Relaxed structures from a DFT study of interstitial Cl at the prismatic ⟨a⟩ edge dislocation in Ru (P63/mmc)

They can include metastable forms and reference structures, such as a clean host or a free molecule. Learned potentials proposed many of the starting structures, and made any amorphous part.

The defect in the perfect supercell (ClRu256), relaxed in PBEsol with the first 38 atoms held:
257
Lattice="21.528 0 0 10.764 18.6438 0 0 0 8.4954" pbc="T T T"
Ru 8.071 1.553 0
Ru 6.726 3.883 0
Ru 9.417 3.883 0
Ru 5.38 6.214 0
Ru 8.071 6.214 0
Ru 10.762 6.214 0
Ru 14.799 8.544 0
Ru 22.872 8.544 0
Ru 18.835 10.874 0
Ru 18.835 15.535 0
Ru 8.075 3.108 2.124
Ru 6.729 5.439 2.124
Ru 9.42 5.439 2.124
Ru 13.457 7.769 2.124
Ru 24.221 7.769 2.124
Ru 17.493 10.1 2.124
Ru 20.184 10.1 2.124
Ru 18.839 12.43 2.124
Ru 18.839 17.091 2.124
Ru 8.071 1.553 4.248
Ru 6.726 3.883 4.248
Ru 9.417 3.883 4.248
Ru 5.38 6.214 4.248
Ru 8.071 6.214 4.248
Ru 10.762 6.214 4.248
Ru 14.799 8.544 4.248
Ru 22.872 8.544 4.248
Ru 18.835 10.874 4.248
Ru 18.835 15.535 4.248
Ru 8.075 3.108 6.372
Ru 6.729 5.439 6.372
Ru 9.42 5.439 6.372
Ru 13.457 7.769 6.372
Ru 24.221 7.769 6.372
Ru 17.493 10.1 6.372
Ru 20.184 10.1 6.372
Ru 18.839 12.43 6.372
Ru 18.839 17.091 6.372
Ru 2.714 1.567 0
Ru 5.389 1.557 -0.001
Ru 10.753 1.557 0
Ru 13.429 1.566 0.002
Ru 16.118 1.639 0.009
Ru 18.835 1.56 0.014
Ru 21.554 1.641 0.009
Ru 4.043 3.888 -0.001
Ru 12.099 3.888 0
Ru 14.78 3.91 0.001
Ru 17.483 3.896 0.005
Ru 20.187 3.897 0.004
Ru 22.892 3.911 0
Ru 13.449 6.221 0.001
Ru 16.141 6.221 0.002
Ru 18.835 6.227 0
Ru 21.529 6.222 0.001
Ru 24.222 6.221 0.001
Ru 6.726 8.534 0
Ru 9.417 8.534 0
Ru 12.112 8.537 0.001
Ru 17.49 8.547 0.001
Ru 20.18 8.547 0.001
Ru 25.558 8.536 0.002
Ru 8.071 10.846 0.002
Ru 10.777 10.844 0.001
Ru 26.894 10.844 0.002
Ru 13.459 10.867 0.001
Ru 16.147 10.873 0.001
Ru 21.523 10.873 0.001
Ru 24.211 10.867 0.002
Ru 9.479 13.139 0.009
Ru 28.193 13.137 0.009
Ru 12.116 13.192 0.005
Ru 14.811 13.198 0
Ru 17.492 13.202 0.001
Ru 20.178 13.202 0.001
Ru 22.859 13.197 0.001
Ru 25.553 13.192 0.005
Ru 10.77 15.531 0.014
Ru 13.469 15.533 0.004
Ru 16.153 15.533 0.001
Ru 21.517 15.533 0.002
Ru 24.202 15.533 0.005
Ru 26.898 15.529 0.012
Ru 12.198 17.845 0.009
Ru 25.474 17.846 0.009
Ru 14.834 17.869 0
Ru 17.499 17.866 0.001
Ru 20.172 17.866 0.002
Ru 22.838 17.868 0.002
Cl 29.606 17.093 0.606
Ru 1.364 0.787 2.12
Ru 4.052 0.781 2.125
Ru 6.733 0.78 2.124
Ru 9.417 0.78 2.125
Ru 12.098 0.782 2.126
Ru 14.788 0.786 2.121
Ru 2.703 3.118 2.125
Ru 5.388 3.11 2.124
Ru 10.762 3.111 2.124
Ru 13.447 3.117 2.125
Ru 16.138 3.125 2.131
Ru 18.838 3.117 2.127
Ru 21.538 3.123 2.13
Ru 4.042 5.441 2.124
Ru 12.108 5.441 2.125
Ru 14.797 5.449 2.126
Ru 17.493 5.448 2.123
Ru 20.186 5.449 2.123
Ru 22.88 5.45 2.125
Ru 5.384 7.766 2.125
Ru 8.075 7.765 2.124
Ru 10.766 7.765 2.125
Ru 16.148 7.772 2.125
Ru 18.839 7.775 2.125
Ru 21.53 7.772 2.124
Ru 6.726 10.086 2.126
Ru 9.424 10.087 2.125
Ru 12.118 10.09 2.126
Ru 14.806 10.098 2.125
Ru 22.872 10.098 2.125
Ru 25.559 10.091 2.126
Ru 8.075 12.414 2.121
Ru 10.776 12.413 2.131
Ru 13.465 12.424 2.123
Ru 16.153 12.427 2.125
Ru 21.525 12.427 2.125
Ru 24.212 12.424 2.124
Ru 26.902 12.414 2.131
Ru 12.119 14.755 2.127
Ru 14.812 14.756 2.123
Ru 17.496 14.759 2.124
Ru 20.181 14.758 2.125
Ru 22.866 14.756 2.124
Ru 25.56 14.756 2.129
Ru 13.474 17.09 2.13
Ru 16.16 17.089 2.125
Ru 21.518 17.089 2.126
Ru 24.202 17.09 2.131
Ru 17.468 0.785 2.158
Ru 20.212 0.785 2.156
Ru 9.414 14.734 2.158
Ru 28.263 14.735 2.155
Ru 10.786 17.11 2.156
Ru 26.892 17.108 2.155
Ru 29.6 17.089 2.651
Ru 2.704 1.561 4.245
Ru 5.388 1.557 4.248
Ru 10.755 1.556 4.248
Ru 13.439 1.56 4.245
Ru 16.124 1.583 4.249
Ru 18.837 1.575 4.24
Ru 21.548 1.581 4.248
Ru 4.042 3.887 4.248
Ru 12.101 3.887 4.248
Ru 14.786 3.901 4.249
Ru 17.488 3.898 4.245
Ru 20.183 3.898 4.246
Ru 22.885 3.901 4.246
Ru 13.45 6.218 4.247
Ru 16.143 6.221 4.247
Ru 18.835 6.221 4.249
Ru 21.529 6.221 4.247
Ru 24.221 6.218 4.247
Ru 6.725 8.536 4.248
Ru 9.417 8.536 4.248
Ru 12.111 8.538 4.247
Ru 17.49 8.547 4.248
Ru 20.181 8.547 4.248
Ru 25.56 8.538 4.247
Ru 8.071 10.858 4.245
Ru 10.772 10.854 4.248
Ru 13.459 10.869 4.247
Ru 16.147 10.873 4.248
Ru 21.523 10.873 4.248
Ru 24.212 10.869 4.247
Ru 26.899 10.854 4.248
Ru 9.433 13.172 4.249
Ru 12.12 13.195 4.245
Ru 14.806 13.201 4.248
Ru 17.493 13.203 4.248
Ru 20.178 13.203 4.248
Ru 22.864 13.2 4.249
Ru 25.55 13.195 4.246
Ru 28.238 13.171 4.248
Ru 10.783 15.525 4.24
Ru 13.468 15.529 4.246
Ru 16.152 15.533 4.247
Ru 21.519 15.533 4.247
Ru 24.202 15.529 4.246
Ru 26.89 15.524 4.244
Ru 12.144 17.87 4.248
Ru 14.822 17.868 4.246
Ru 17.496 17.866 4.247
Ru 20.175 17.866 4.247
Ru 22.85 17.868 4.248
Ru 25.526 17.868 4.248
Ru 29.598 15.411 4.387
Ru 28.145 17.927 4.387
Ru 31.053 17.928 4.385
Ru 17.484 0.885 6.348
Ru 20.197 0.889 6.347
Ru 9.51 14.698 6.347
Ru 28.169 14.695 6.349
Ru 10.869 17.045 6.347
Ru 26.811 17.047 6.349
Ru 1.371 0.791 6.366
Ru 4.051 0.781 6.37
Ru 6.734 0.779 6.372
Ru 9.416 0.779 6.372
Ru 12.1 0.782 6.371
Ru 14.779 0.79 6.367
Ru 2.702 3.117 6.371
Ru 5.389 3.111 6.371
Ru 10.761 3.111 6.371
Ru 13.448 3.116 6.372
Ru 16.129 3.146 6.367
Ru 18.839 3.133 6.37
Ru 21.549 3.147 6.367
Ru 4.042 5.442 6.372
Ru 12.108 5.442 6.372
Ru 14.794 5.455 6.371
Ru 17.492 5.456 6.373
Ru 20.187 5.457 6.373
Ru 22.883 5.456 6.371
Ru 5.382 7.765 6.372
Ru 8.075 7.763 6.371
Ru 10.767 7.764 6.372
Ru 16.147 7.773 6.372
Ru 18.838 7.777 6.372
Ru 21.53 7.773 6.372
Ru 6.728 10.088 6.371
Ru 9.422 10.088 6.371
Ru 12.122 10.084 6.371
Ru 14.806 10.097 6.372
Ru 22.872 10.098 6.372
Ru 25.554 10.084 6.371
Ru 8.074 12.404 6.367
Ru 10.79 12.395 6.367
Ru 13.472 12.419 6.373
Ru 16.154 12.426 6.371
Ru 21.523 12.426 6.371
Ru 24.206 12.418 6.374
Ru 26.888 12.396 6.368
Ru 12.134 14.748 6.37
Ru 25.544 14.747 6.37
Ru 14.82 14.753 6.373
Ru 17.497 14.759 6.371
Ru 20.181 14.758 6.372
Ru 22.858 14.754 6.374
Ru 13.5 17.087 6.367
Ru 16.167 17.089 6.371
Ru 21.511 17.088 6.371
Ru 24.18 17.087 6.368
Ru 29.602 17.09 6.396
Ru 29.6 15.177 8.329
Ru 27.944 18.045 8.329
Ru 31.26 18.047 8.324
